Relaxed point defects in LaBiS2O (P21/m)

Each is one defect in a periodic cell, named by the atoms that it adds and removes. Nearby atoms may have rearranged, and its site needn't be the most stable one. Unless it was free, the lattice is the bulk crystal's, which may come from another functional.

One interstitial Bi atom (Bi17La16O16S32, charge +4, atomic moments summing to 0.7 μB), loosely relaxed in r2SCAN+rVV10:
81
Lattice="8.1099 -8.0632 0.0502 8.1099 8.0632 0.0502 0.0571 0 13.9889" pbc="T T T"
La 4.976 4.936 1.039
La 9.101 -6.989 1.111
La 13.087 1.104 1.096
La 9.1 4.97 1.115
La 9.058 -3.052 1.2
La 5.03 -3.049 1.174
La 5.033 1.03 1.171
La 9.059 1.029 1.202
S 7.016 -1.012 2.649
S 7.05 -5.172 2.682
S 11.101 -5.046 2.662
S 11.099 3.014 2.658
S 7.043 3.156 2.69
S 2.651 -1.009 2.886
S 11.318 -1.033 2.927
S 8.691 7.065 3.244
Bi 13.797 -1.023 3.825
Bi 11.196 -4.964 5.135
Bi 7.008 -1.01 5.127
Bi 11.183 2.927 5.133
Bi 7.077 -5.069 5.17
Bi 7.083 3.036 5.179
S 4.966 -2.952 5.399
S 9.052 -2.985 5.447
S 4.938 0.951 5.432
S 9.102 0.963 5.421
S 13.248 0.875 5.55
S 13.301 -2.914 5.571
Bi 3.17 -1.028 5.562
Bi 10.805 -1.013 5.631
S 9.165 4.66 5.743
S 9.156 -6.662 5.773
Bi 7.949 7.071 6.02
S 3.015 -1.003 8.52
S 7.029 -1 8.486
S 11.038 -1.002 8.538
S 7.036 -5.064 8.564
S 11.12 -4.977 8.622
S 11.111 2.99 8.604
S 7.039 3.06 8.569
S 15.182 -0.982 8.72
Bi 5.169 -3.029 8.815
Bi 9.148 -3.039 8.842
Bi 5.168 1 8.812
Bi 9.145 1.015 8.841
Bi 9.248 -6.966 8.933
Bi 13.235 1.041 8.901
Bi 9.248 4.945 8.923
Bi 5.133 5.003 8.859
S 5.108 -2.998 11.29
S 9.143 -2.994 11.319
S 1.055 0.999 11.346
S 5.108 0.975 11.291
S 9.146 0.971 11.316
S 13.207 -3.001 11.372
S 13.203 0.983 11.365
S 9.166 5.044 11.387
La 11.164 -5.053 12.64
La 7.126 -5.02 12.639
La 7.13 2.998 12.635
La 11.163 3.032 12.644
La 3.081 -1.011 12.688
La 7.116 -1.011 12.732
La 11.156 -1.01 12.731
La 15.235 -1.01 12.765
O 9.139 -4.997 13.901
O 11.148 -3.041 13.948
O 3.089 1.024 13.918
O 5.085 2.987 13.857
O 9.139 2.976 13.904
O 13.193 3.053 13.912
O 7.106 5.02 13.945
O 7.108 -3.037 13.969
O 5.074 -1.01 14.01
O 9.154 -1.011 14.024
O 7.111 1.015 13.969
O 11.149 1.019 13.951
O 15.214 1.021 13.996
O 11.197 5.019 13.969
O 9.146 7.052 13.976
O 13.198 -1.011 14.057

One interstitial Bi atom (Bi17La16O16S32, charge +2, atomic moments summing to 0.7 μB), loosely relaxed in r2SCAN+rVV10:
81
Lattice="8.1099 -8.0632 0.0502 8.1099 8.0632 0.0502 0.0571 0 13.9889" pbc="T T T"
La 13.146 -3.05 0.689
La 9.117 -3.02 1.239
La 5.056 1.018 1.215
La 9.104 5.041 1.245
La 9.115 -7.048 1.261
La 5.057 -3.02 1.274
La 9.11 1.015 1.268
La 13.165 1.004 1.269
S 7.096 -5.051 2.7
S 3.003 -0.979 2.674
S 7.093 -0.978 2.692
S 11.116 3.022 2.724
S 11.232 -4.928 2.853
S 11.226 -1.059 2.858
S 6.991 3.151 2.858
S 15.134 -1.056 2.969
Bi 13.217 -2.917 3.639
Bi 7.017 -4.985 5.188
Bi 3.02 -1.032 5.162
Bi 7.028 -1.005 5.183
Bi 11.102 3.091 5.211
Bi 11.032 -5.065 5.446
S 5.154 -3.013 5.45
Bi 11.01 -0.925 5.487
S 1.119 1.005 5.487
S 5.199 0.996 5.507
S 9.184 1.058 5.489
Bi 7.165 2.905 5.469
S 9.206 5.061 5.536
S 9.278 -3.015 5.562
Bi 15.284 -0.809 5.608
S 13.304 1.049 5.587
S 5.246 5.102 6.102
S 2.991 -0.978 8.518
S 7.053 -1.008 8.54
S 7.052 -5.01 8.551
S 11.111 -5.013 8.644
S 11.099 -0.99 8.608
S 7.054 3.028 8.623
S 11.097 3.027 8.569
S 15.165 -0.966 8.691
Bi 5.186 -3.02 8.842
Bi 1.133 1.01 8.81
Bi 5.174 0.959 8.816
Bi 9.223 1.016 8.841
Bi 9.276 5.042 8.847
Bi 9.185 -3.018 8.851
Bi 13.275 1.067 8.885
Bi 5.184 5.038 9.007
S 5.135 -3.022 11.337
S 9.148 -3.017 11.341
S 1.072 1.004 11.303
S 5.131 0.971 11.306
S 9.189 1.011 11.338
S 9.22 5.042 11.341
S 13.24 1.044 11.375
S 5.128 5.046 11.456
La 3.018 2.948 12.608
La 7.229 2.953 12.648
La 3.107 -1.018 12.743
La 11.132 -0.928 12.677
La 7.219 7.122 12.665
La 7.137 -5.028 12.769
La 7.14 -1.015 12.767
La 11.219 3.038 12.794
O 11.11 -3.027 13.844
O 5.114 2.928 13.798
O 13.225 -0.929 13.882
O 7.225 5.036 13.851
O 7.161 -7.06 14.022
O 9.174 -5.052 14.015
O 7.149 -3.02 14.025
O 1.057 -0.993 13.978
O 5.117 -1.002 14.007
O 9.176 -0.987 14.022
O 3.076 1.014 13.984
O 7.164 1.018 14.015
O 11.187 1.01 14.042
O 9.17 3.013 14.019
O 13.228 3.026 14.06
O 11.201 5.043 14.052

O in place of one La atom (Bi16La15O17S32, charge +1, atomic moments summing to 1.5 μB), loosely relaxed in r2SCAN+rVV10:
80
Lattice="8.1099 -8.0632 0.0502 8.1099 8.0632 0.0502 0.0571 0 13.9889" pbc="T T T"
O 7.088 -3.038 0.043
O 11.189 -3.028 0.079
O 13.183 -1.041 0.084
O 11.161 0.997 0.073
O 9.13 3.007 0.085
O 13.154 3.042 0.084
O 7.21 5.091 0.067
O 11.107 5.051 0.1
O 1.191 -0.862 0.394
La 5.088 1.044 1.21
La 5.088 -3.059 1.253
La 9.132 -3.128 1.289
La 9.132 0.949 1.296
La 13.228 1.006 1.33
La 5.07 5.023 1.279
La 9.113 4.899 1.394
O 1.354 -0.259 1.734
S 2.759 -0.736 2.513
S 3.043 2.99 2.643
S 7.08 -5.065 2.678
S 7.021 -1.026 2.687
S 11.134 -1.03 2.722
S 7.079 2.989 2.729
S 15.073 -1.091 2.822
S 11.142 3.026 2.754
Bi 6.958 -4.98 5.133
Bi 11.056 -5.005 5.152
Bi 6.996 -1 5.188
Bi 11.052 -0.997 5.217
Bi 6.97 3.014 5.228
Bi 15.054 -0.988 5.312
Bi 11.061 3.028 5.255
S 5.106 -2.989 5.393
S 9.193 -3.02 5.442
S 5.129 0.996 5.414
Bi 2.826 -0.936 5.499
S 1.051 0.988 5.532
S 9.205 1.005 5.478
S 13.223 1.041 5.511
S 5.126 4.999 5.529
S 9.195 5.088 5.457
S 2.955 -0.979 8.322
S 7.04 -1 8.529
S 7.052 -5.028 8.572
S 11.093 -5.032 8.623
S 11.107 -0.989 8.575
S 15.14 -0.991 8.632
S 7.057 3.06 8.577
S 11.076 3.052 8.603
Bi 5.219 -3.049 8.829
Bi 9.251 -3.025 8.83
Bi 5.232 1.032 8.797
Bi 9.185 -7.004 8.884
Bi 9.249 0.992 8.865
Bi 13.276 0.994 8.884
Bi 9.192 5.015 8.889
Bi 5.17 5.053 8.874
S 5.141 -3.021 11.322
S 9.213 -3.022 11.328
S 1.132 0.936 11.333
S 5.187 0.98 11.283
S 9.215 1.007 11.364
S 13.232 0.989 11.373
S 5.181 5.055 11.37
S 9.247 5.113 11.394
La 3.105 2.993 12.747
La 7.199 -5.091 12.791
La 3.224 -0.977 12.758
La 7.205 -1.039 12.773
La 11.225 -1.027 12.822
La 7.197 3.041 12.771
La 11.229 3.016 12.826
La 15.243 -0.941 12.885
O 3.335 0.985 13.824
O 9.204 -4.904 13.866
O 5.173 -1.05 14.005
O 9.192 -1.041 14.04
O 7.186 1.004 13.989
O 15.117 0.983 13.959
O 5.208 3.065 13.998

O in place of one La atom (Bi16La15O17S32, charge -1), loosely relaxed in r2SCAN+rVV10:
80
Lattice="8.1099 -8.0632 0.0502 8.1099 8.0632 0.0502 0.0571 0 13.9889" pbc="T T T"
O 5.056 -5.024 0.038
O 7.087 -3.032 0.043
O 11.193 -3.015 0.08
O 13.192 -1.037 0.084
O 11.168 0.996 0.081
O 9.14 3.016 0.101
O 11.135 5.035 0.099
O 7.209 5.085 0.092
O 1.235 -0.942 0.327
La 5.063 1.044 1.208
La 5.091 -3.05 1.254
La 9.135 -3.142 1.272
La 9.132 0.957 1.294
La 13.247 1.001 1.33
La 5.066 5.031 1.29
La 9.127 4.949 1.421
O 1.413 -0.332 1.696
S 2.882 -0.811 2.491
S 7.05 -5.034 2.692
S 7.016 -1.005 2.692
S 11.098 -1.011 2.726
S 3.063 3.027 2.664
S 7.084 2.988 2.728
S 15.006 -1.114 2.834
S 11.133 3.011 2.761
Bi 6.94 -4.987 5.134
Bi 11.043 -5.016 5.163
Bi 6.977 -1.005 5.177
Bi 11.033 -1.005 5.202
Bi 6.944 3.005 5.215
Bi 2.767 -0.951 5.262
Bi 15.005 -1.003 5.264
Bi 11.047 3.014 5.252
S 5.077 -2.984 5.429
S 5.099 0.995 5.414
S 9.162 -3.014 5.46
S 1.026 0.978 5.491
S 9.177 1.008 5.504
S 13.18 1.053 5.539
S 9.155 5.073 5.481
S 5.084 4.981 5.597
S 2.95 -0.991 8.322
S 7.049 -1.002 8.523
S 7.043 -5.02 8.581
S 11.103 -5.033 8.628
S 11.107 -0.979 8.571
S 15.146 -0.995 8.643
S 7.052 3.055 8.564
S 11.081 3.053 8.598
Bi 5.212 -3.034 8.83
Bi 9.255 -3.016 8.838
Bi 1.112 1.033 8.828
Bi 5.22 1.028 8.799
Bi 9.254 1.007 8.884
Bi 13.286 1.004 8.903
Bi 9.219 5.049 8.905
Bi 5.179 5.05 8.895
S 5.152 -3.024 11.319
S 9.212 -2.996 11.314
S 1.133 0.936 11.313
S 5.206 0.998 11.274
S 9.222 1.024 11.375
S 13.243 0.995 11.381
S 5.196 5.062 11.379
S 9.248 5.106 11.404
La 7.227 -5.088 12.807
La 3.23 -0.967 12.754
La 7.205 -1.038 12.781
La 11.238 -1.03 12.832
La 3.095 2.998 12.756
La 11.239 3.025 12.845
La 7.2 3.053 12.8
La 15.285 -0.939 12.927
O 9.212 -4.882 13.848
O 3.365 0.996 13.791
O 5.185 -1.05 13.994
O 9.195 -1.038 14.038
O 7.19 1.008 13.996
O 15.12 0.989 13.962
O 5.209 3.074 14.001

O in place of one La atom (Bi16La15O17S32, charge -3), loosely relaxed in r2SCAN+rVV10:
80
Lattice="8.1099 -8.0632 0.0502 8.1099 8.0632 0.0502 0.0571 0 13.9889" pbc="T T T"
O 3.063 -3.047 0.128
O 7.075 -3.021 0.141
O 5.111 -1.046 0.131
O 9.109 -1.027 0.133
O 7.094 1.005 0.104
O 14.997 1.007 0.128
O 9.108 3.038 0.134
O 5.11 3.055 0.122
O 7.077 5.033 0.132
O 11.176 -3.007 0.169
O 13.135 -1.023 0.174
O 11.125 1.004 0.16
O 13.131 3.035 0.184
La 9.111 -3.142 1.334
La 4.998 1.005 1.323
La 9.106 5.152 1.334
La 5.074 -3.042 1.374
La 13.184 -3.009 1.411
La 9.104 1.004 1.353
La 13.216 1.004 1.425
S 3.061 -1.028 2.708
S 7.071 -5.033 2.782
S 11.172 -5.019 2.761
S 7.105 -1.01 2.788
S 11.107 -1.007 2.813
S 15.177 -1.02 2.832
S 7.103 3.023 2.782
S 11.107 3.016 2.817
Bi 7.054 -5.04 5.225
Bi 11.13 -5.03 5.205
Bi 3.022 -1.017 5.15
Bi 7.057 -1.012 5.263
Bi 11.107 -1.002 5.286
Bi 15.164 -1.004 5.27
Bi 7.057 3.03 5.256
Bi 11.108 3.022 5.292
S 1.142 0.997 5.477
S 5.181 0.996 5.518
S 9.229 5.02 5.549
S 5.181 -3.026 5.598
S 9.233 -3.03 5.551
S 9.237 0.994 5.599
S 13.281 0.995 5.6
S 5.185 5.018 5.595
S 11.16 -5.027 8.52
S 3.054 -0.985 8.464
S 7.083 -1.014 8.632
S 11.135 -0.986 8.634
Bi 1.237 1.001 8.564
S 11.129 3.022 8.64
S 7.09 3.056 8.618
S 7.094 -5.024 8.692
S 15.206 -0.995 8.727
Bi 5.237 -3.053 8.924
Bi 9.267 -3.025 8.923
Bi 5.228 1.003 8.875
Bi 9.265 5.034 8.924
Bi 5.235 5.059 8.924
Bi 9.269 1.001 8.965
Bi 13.323 1.004 8.994
S 1.498 0.978 11.118
S 5.13 1.001 11.34
S 5.146 -3.04 11.408
S 9.215 -3.027 11.388
S 9.169 1.004 11.443
S 13.056 1.008 11.441
S 5.149 5.049 11.4
S 9.217 5.029 11.386
O 8 -7.031 11.458
La 7.172 -5.136 12.9
La 3.106 -1.002 12.889
La 7.15 -1.045 12.895
La 11.214 -1.023 12.929
La 15.288 -0.901 12.938
La 3.103 3.003 12.88
La 11.21 3.032 12.934
La 7.15 3.054 12.889
O 9.19 -4.886 13.91
O 3.318 1.005 13.907
O 9.189 6.899 13.907

O in place of one La atom (Bi16La15O17S32, charge -2, atomic moments summing to 0.7 μB), loosely relaxed in r2SCAN+rVV10:
80
Lattice="8.1099 -8.0632 0.0502 8.1099 8.0632 0.0502 0.0571 0 13.9889" pbc="T T T"
O 3.07 -3.043 0.144
O 5.117 -1.048 0.148
O 9.115 -1.031 0.136
O 7.099 1.005 0.111
O 14.987 1.006 0.094
O 9.115 3.04 0.138
O 5.112 3.056 0.141
O 7.074 -3.028 0.15
O 11.179 -3.016 0.184
O 13.133 -1.034 0.198
O 11.132 1.006 0.162
O 13.135 3.044 0.198
O 7.072 5.035 0.153
La 9.113 -3.141 1.345
La 5.011 1.005 1.341
La 5.075 -3.04 1.402
La 13.182 -3.015 1.449
La 9.108 1.005 1.364
La 13.213 1.005 1.433
La 9.111 5.148 1.353
S 11.151 -5.043 2.749
S 3.042 -1.008 2.709
S 7.082 -5.053 2.769
S 7.103 -1.014 2.792
S 11.111 -1.012 2.819
S 15.188 -1.001 2.818
S 7.102 3.026 2.789
S 11.113 3.022 2.823
Bi 3.052 -1.049 5.148
Bi 7.034 -5.021 5.204
Bi 11.159 -4.995 5.188
Bi 7.064 -1.006 5.266
Bi 11.1 -1.003 5.297
Bi 15.142 -1.023 5.253
Bi 7.063 3.027 5.264
Bi 11.1 3.023 5.301
S 9.231 -3.034 5.547
S 1.145 0.999 5.469
S 5.183 0.998 5.513
S 9.232 5.028 5.548
S 5.173 -3.024 5.576
S 9.226 0.996 5.596
S 13.284 0.997 5.583
S 5.176 5.019 5.571
Bi 1.184 1.026 8.314
S 11.109 -5.05 8.527
S 2.997 -0.95 8.516
S 7.072 -1.018 8.639
S 11.115 -0.989 8.644
S 7.081 3.062 8.632
S 7.078 -5.034 8.702
S 15.187 -0.985 8.723
S 11.112 3.032 8.653
Bi 5.222 -3.055 8.92
Bi 9.251 -3.018 8.917
Bi 5.225 1.01 8.876
Bi 9.251 5.035 8.919
Bi 5.227 5.066 8.92
Bi 9.267 1.004 8.966
Bi 13.287 1.004 8.987
S 1.559 0.947 11.004
S 9.217 -3.061 11.389
S 5.147 -3.034 11.403
S 5.138 1.008 11.35
S 9.179 1.004 11.449
S 13.106 1.001 11.447
S 5.152 5.044 11.403
S 9.212 5.07 11.392
O 8.163 -7.05 11.459
La 7.153 -5.11 12.921
La 3.126 -1.012 12.914
La 7.157 -1.04 12.903
La 11.216 -1.025 12.937
La 3.124 3.013 12.907
La 11.215 3.034 12.939
La 7.157 3.05 12.902
La 15.266 -0.943 12.979
O 9.189 -4.894 13.894
O 3.321 1.004 13.907
O 9.189 6.899 13.904

O in place of one Bi atom (Bi15La16O17S32, charge +1), loosely relaxed in r2SCAN+rVV10:
80
Lattice="8.1099 -8.0632 0.0502 8.1099 8.0632 0.0502 0.0571 0 13.9889" pbc="T T T"
O 7.087 -3.023 0.05
O 5.073 -1.017 0.045
O 7.09 5.044 0.046
O 11.158 -3.002 0.094
O 5.078 3.037 0.05
O 11.153 5.027 0.081
La 9.113 -7.052 1.298
La 5.061 -3.032 1.318
La 9.113 -3.023 1.311
La 5.058 1.008 1.289
La 9.115 1.01 1.293
La 13.178 1.011 1.324
La 9.114 5.045 1.303
La 13.179 -3.009 1.373
S 7.076 -5.037 2.706
S 11.135 -5.035 2.744
S 3.023 -1.008 2.688
S 7.079 -1.003 2.706
S 11.124 -0.996 2.738
S 15.186 -1.002 2.747
S 7.081 3.019 2.711
S 11.123 3.016 2.734
Bi 11.034 -5.057 5.246
Bi 7.03 -5.044 5.224
Bi 2.923 -0.979 5.201
Bi 7.012 -1.008 5.206
Bi 11.069 -1 5.24
Bi 7.008 3.034 5.212
Bi 11.066 3.028 5.234
Bi 15.134 -0.993 5.261
S 5.179 -3.034 5.465
S 9.225 -3.031 5.506
S 1.109 0.997 5.466
S 5.169 0.995 5.463
S 9.232 1.001 5.511
S 13.281 0.999 5.514
S 5.174 5.027 5.468
S 9.22 5.024 5.489
S 7.003 -4.99 8.514
S 3.043 -1.087 8.514
S 15.044 -1.131 8.542
S 6.999 -1.019 8.575
S 11.059 -0.987 8.622
S 6.976 3.025 8.576
S 11.058 3.007 8.622
S 11.132 -4.998 8.67
Bi 9.21 -3.117 8.85
Bi 5.122 -3.009 8.816
Bi 5.102 0.969 8.798
Bi 5.117 4.962 8.85
Bi 9.255 5.109 8.84
Bi 9.238 0.989 8.854
Bi 13.38 0.992 8.868
O 1.658 1.154 9.498
S 1.347 1.097 11.002
S 5.13 -3.028 11.331
S 5.043 1.007 11.308
S 5.139 5.051 11.349
S 9.195 5.103 11.346
S 9.192 -3.088 11.356
S 9.175 1.001 11.356
S 13.325 1.003 11.374
La 7.125 -5.006 12.791
La 3.14 -1.042 12.786
La 7.152 -1.011 12.783
La 11.214 -1.001 12.805
La 7.155 3.029 12.782
La 11.214 3.024 12.799
La 3.145 3.071 12.799
La 7.129 7.03 12.791
O 1.072 -0.991 13.942
O 7.174 -7.05 13.974
O 5.12 -5.035 14.017
O 9.181 -5.044 14.001
O 9.173 -1.012 14.027
O 3.095 1.012 13.981
O 7.141 1.01 14.014
O 11.211 1.01 14.04
O 9.174 3.03 14.024
O 13.235 -1.007 14.068

O in place of one Bi atom (Bi15La16O17S32, charge -1, atomic moments summing to 1.4 μB), loosely relaxed in r2SCAN+rVV10:
80
Lattice="8.1099 -8.0632 0.0502 8.1099 8.0632 0.0502 0.0571 0 13.9889" pbc="T T T"
O 5.062 -5.03 0.041
O 3.051 -3.033 0.036
O 5.076 -1.015 0.045
O 5.076 3.031 0.045
O 7.089 -3.013 0.059
O 11.16 -3.013 0.088
O 13.17 -1.017 0.094
O 7.088 5.029 0.059
La 9.117 -7.055 1.283
La 5.064 -3.022 1.324
La 9.118 -3.026 1.301
La 5.059 1.008 1.278
La 9.118 1.009 1.278
La 13.179 1.009 1.317
La 9.118 5.043 1.299
La 13.174 -3.025 1.375
S 7.088 -5.044 2.713
S 11.132 -5.041 2.739
S 3.022 -1.004 2.691
S 7.09 -0.999 2.717
S 11.132 -0.993 2.738
S 7.091 3.017 2.715
S 11.133 3.014 2.74
S 15.199 -0.999 2.76
Bi 7.041 -5.044 5.25
Bi 2.938 -0.973 5.229
Bi 7.016 -1.001 5.234
Bi 7.017 3.036 5.233
Bi 11.049 -5.055 5.278
Bi 11.076 -1 5.253
Bi 15.151 -0.984 5.298
Bi 11.076 3.034 5.255
S 5.184 -3.036 5.437
S 5.168 1 5.444
S 5.182 5.033 5.434
S 9.227 -3.032 5.467
S 1.11 0.999 5.452
S 9.24 0.999 5.502
S 13.288 0.998 5.5
S 9.227 5.029 5.47
S 7.083 -5.018 8.54
S 11.181 -4.924 8.527
S 3.073 -1.106 8.492
S 6.989 -0.957 8.578
S 11.091 -0.985 8.604
S 15.181 -1.022 8.567
S 6.983 2.999 8.574
S 11.089 3.025 8.607
Bi 9.254 -3.16 8.834
Bi 5.141 -3.017 8.796
Bi 5.043 0.995 8.818
Bi 5.149 5.025 8.799
Bi 9.252 5.16 8.834
Bi 9.239 0.998 8.853
Bi 13.455 0.995 8.859
O 1.239 1.009 9.622
S 9.15 -7.052 11.168
S 5.136 -3.024 11.341
S 5.062 1.007 11.343
S 5.136 5.037 11.342
S 9.204 -3.097 11.365
S 9.191 1.005 11.375
S 13.325 1.005 11.391
S 9.2 5.106 11.364
La 7.111 -4.984 12.793
La 3.151 -1.057 12.777
La 7.157 -1.008 12.762
La 11.216 -1.008 12.785
La 7.157 3.023 12.762
La 11.218 3.025 12.784
La 3.15 3.073 12.777
La 7.106 7.001 12.794
O 1.068 -0.997 13.934
O 7.173 -7.054 13.962
O 9.179 -5.05 13.987
O 9.18 -1.014 14.022
O 3.086 1.008 13.956
O 7.146 1.008 14.015
O 11.218 1.009 14.037
O 9.181 3.031 14.021

O in place of one Bi atom (Bi15La16O17S32, charge -3), loosely relaxed in r2SCAN+rVV10:
80
Lattice="8.1099 -8.0632 0.0502 8.1099 8.0632 0.0502 0.0571 0 13.9889" pbc="T T T"
O 1.014 -1.005 0.035
O 7.106 -7.055 0.071
O 9.121 -5.041 0.086
O 3.038 1.007 0.056
La 9.12 -7.055 1.338
La 5.064 -3.024 1.257
La 9.118 -3.024 1.292
La 13.174 -3.026 1.308
La 5.061 1.007 1.272
La 9.12 1.008 1.264
La 13.181 1.008 1.319
La 9.12 5.04 1.291
S 7.072 -5.022 2.729
S 11.161 -5.016 2.744
S 3.05 -1.031 2.704
S 7.093 -1.004 2.717
S 11.138 -1.001 2.739
S 7.094 3.017 2.717
S 11.138 3.016 2.74
S 15.182 -1.025 2.772
Bi 2.942 -0.981 5.242
Bi 7.015 -1.006 5.242
Bi 7.016 3.026 5.241
Bi 11.057 -5.057 5.286
Bi 7.043 -5.045 5.264
Bi 11.086 -1.008 5.259
Bi 15.154 -0.996 5.309
S 1.098 1.007 5.346
Bi 11.085 3.027 5.26
S 5.163 1.004 5.45
S 5.183 5.034 5.446
S 5.182 -3.021 5.455
S 9.226 -3.021 5.472
S 9.248 1.006 5.491
S 13.286 1.006 5.503
S 9.223 5.03 5.476
S 11.204 -4.931 8.446
S 7.085 -5.003 8.498
S 3.08 -1.093 8.452
S 6.995 -0.963 8.536
S 15.184 -1.042 8.516
S 6.994 2.997 8.534
S 11.092 -0.99 8.567
S 11.088 3.019 8.569
Bi 9.245 -3.208 8.849
Bi 5.131 -3.011 8.78
Bi 4.962 1.007 8.833
Bi 9.23 1 8.845
Bi 5.142 5.023 8.782
Bi 13.495 1.002 8.876
Bi 9.239 5.206 8.852
O 1.158 1.027 9.809
S 5.131 -3.018 11.332
S 5.095 1.01 11.344
S 5.132 5.034 11.333
S 9.202 -3.053 11.366
S 1.075 1.011 11.384
S 9.192 1.007 11.365
S 13.294 1.003 11.39
S 9.195 5.061 11.368
La 3.078 -0.987 12.733
La 3.078 3.003 12.738
La 7.185 -5.059 12.755
La 7.149 -1.015 12.758
La 11.227 -1.018 12.78
La 7.148 3.033 12.756
La 11.226 3.034 12.782
La 7.188 7.073 12.761
O 7.157 -3.019 14.023
O 5.126 -1.004 14.007
O 9.181 -1.008 14.016
O 7.153 1.009 14.01
O 11.216 1.008 14.034
O 5.127 3.018 14.008
O 9.181 3.023 14.016
O 7.159 5.034 14.025
O 11.206 -3.019 14.051
O 13.237 -1.004 14.058
O 13.237 3.02 14.057
O 11.207 5.036 14.05

O in place of one Bi atom (Bi15La16O17S32, charge -2, atomic moments summing to 0.7 μB), loosely relaxed in r2SCAN+rVV10:
80
Lattice="8.1099 -8.0632 0.0502 8.1099 8.0632 0.0502 0.0571 0 13.9889" pbc="T T T"
O 3.047 -3.025 0.021
O 7.096 -3.024 0.044
O 5.084 -1.01 0.035
O 3.051 1.006 0.041
O 5.085 3.024 0.037
O 7.097 5.039 0.045
O 7.094 -7.054 0.054
O 11.157 -3.023 0.073
O 13.167 -1.01 0.084
O 13.167 3.026 0.082
La 9.12 -7.055 1.322
La 5.065 -3.023 1.289
La 9.121 -3.035 1.287
La 13.175 -3.025 1.34
La 5.071 1.007 1.285
La 9.121 1.007 1.27
La 13.171 1.008 1.327
La 9.121 5.049 1.286
S 7.078 -5.031 2.724
S 11.152 -5.025 2.74
S 3.042 -1.022 2.698
S 7.099 -1.004 2.72
S 11.132 -1 2.743
S 7.1 3.02 2.719
S 11.132 3.018 2.744
S 15.189 -1.015 2.766
Bi 2.942 -0.977 5.23
Bi 7.018 -1.003 5.237
Bi 7.016 3.033 5.236
Bi 11.056 -5.053 5.276
Bi 7.042 -5.041 5.256
Bi 11.08 -1.003 5.257
Bi 15.152 -0.992 5.299
S 1.099 1.003 5.347
Bi 11.08 3.032 5.258
S 5.177 -3.027 5.442
S 5.164 1.003 5.44
S 5.176 5.032 5.435
S 9.223 -3.024 5.469
S 9.238 1.003 5.492
S 13.286 1.003 5.498
S 9.224 5.03 5.474
S 7.082 -5.004 8.503
S 11.186 -4.93 8.46
S 3.071 -1.095 8.456
S 6.993 -0.958 8.54
S 15.179 -1.04 8.525
S 6.993 2.994 8.539
S 11.095 -0.985 8.576
S 11.091 3.017 8.578
Bi 9.25 -3.184 8.843
Bi 5.132 -3.011 8.788
Bi 5 1.004 8.828
Bi 9.234 1.001 8.849
Bi 5.141 5.02 8.789
Bi 9.243 5.184 8.845
Bi 13.476 1.001 8.873
O 1.148 1.024 9.776
S 5.133 -3.019 11.338
S 1.08 1.009 11.328
S 5.108 1.008 11.346
S 5.135 5.033 11.34
S 9.205 -3.093 11.365
S 9.194 1.006 11.368
S 13.285 1.004 11.391
S 9.198 5.102 11.366
La 7.133 -5.037 12.773
La 3.132 -1.008 12.756
La 7.158 -1.017 12.756
La 11.219 -1.018 12.781
La 15.242 -1.011 12.828
La 3.133 3.024 12.761
La 7.158 3.031 12.758
La 11.219 3.032 12.78
O 9.179 -5.062 14.02
O 1.07 -0.986 13.969
O 9.182 -1.017 14.02
O 7.156 1.007 14.013
O 11.213 1.008 14.037
O 9.183 3.031 14.02

S in place of one La atom (Bi16La15O16S33, charge +1), loosely relaxed in r2SCAN+rVV10:
80
Lattice="8.1099 -8.0632 0.0502 8.1099 8.0632 0.0502 0.0571 0 13.9889" pbc="T T T"
O 2.939 -2.92 0.04
O 7.118 -7.054 0.133
O 11.051 -3.135 0.091
O 9.115 -1.055 0.146
O 7.114 1.006 0.062
O 11.116 1.003 0.126
O 9.114 3.061 0.145
S 8.598 -7.057 0.731
La 5.062 -3.034 1.282
La 13.171 -3.02 1.336
La 5.053 1.003 1.3
La 9.115 -3.064 1.406
La 9.079 1.002 1.376
La 13.06 1.003 1.419
La 9.117 5.065 1.411
S 3.056 -1.045 2.638
S 6.977 -5 2.7
S 11.167 -5.009 2.693
S 7.084 -1.063 2.713
S 7.084 3.069 2.712
S 15.091 -1.053 2.75
S 11.113 -1.035 2.75
S 11.116 3.042 2.752
Bi 2.982 -0.986 5.103
Bi 7.038 -5.055 5.172
Bi 11.092 -5.063 5.159
Bi 7.029 -1.028 5.221
Bi 15.148 -0.993 5.22
Bi 7.029 3.04 5.222
Bi 11.085 -1.018 5.269
Bi 11.086 3.033 5.274
S 5.195 0.989 5.441
S 9.246 -3.042 5.509
S 1.121 0.991 5.453
S 9.256 0.989 5.524
S 9.245 5.022 5.505
S 5.191 -3.038 5.555
S 13.293 0.988 5.555
S 5.193 5.019 5.551
S 11.105 -5.031 8.625
S 2.995 -1.003 8.577
S 7.051 -1.014 8.582
S 11.083 -1.012 8.645
S 7.051 3.042 8.575
S 11.083 3.04 8.644
S 7.024 -5.038 8.662
S 15.134 -0.997 8.693
Bi 5.195 -3.027 8.822
Bi 1.149 0.998 8.758
Bi 5.233 0.998 8.804
Bi 5.198 5.015 8.824
Bi 9.266 -3.066 8.9
Bi 9.256 0.997 8.9
Bi 13.301 0.997 8.908
Bi 9.267 5.055 8.895
S 9.146 -7.061 11.302
S 5.241 1.003 11.302
S 9.191 -3.084 11.421
S 5.124 -3.013 11.356
S 9.211 1.003 11.413
S 13.194 0.999 11.434
S 5.128 5.02 11.357
S 9.189 5.089 11.416
La 7.031 -4.982 12.614
La 15.142 -1.071 12.67
La 3.216 -0.938 12.711
La 3.218 2.947 12.709
La 7.206 -1.019 12.821
La 7.204 3.032 12.817
La 11.157 -1.039 12.859
La 11.156 3.047 12.858
O 3.428 1.005 13.79
O 9.135 -5.739 14.027
O 7.264 -3.183 14.005
O 5.204 -1.088 14.012
O 13.223 -0.989 14.038
O 1.025 -0.305 13.969
O 13.221 2.997 14.036
O 5.206 3.098 14.012
O 7.267 5.191 14.009
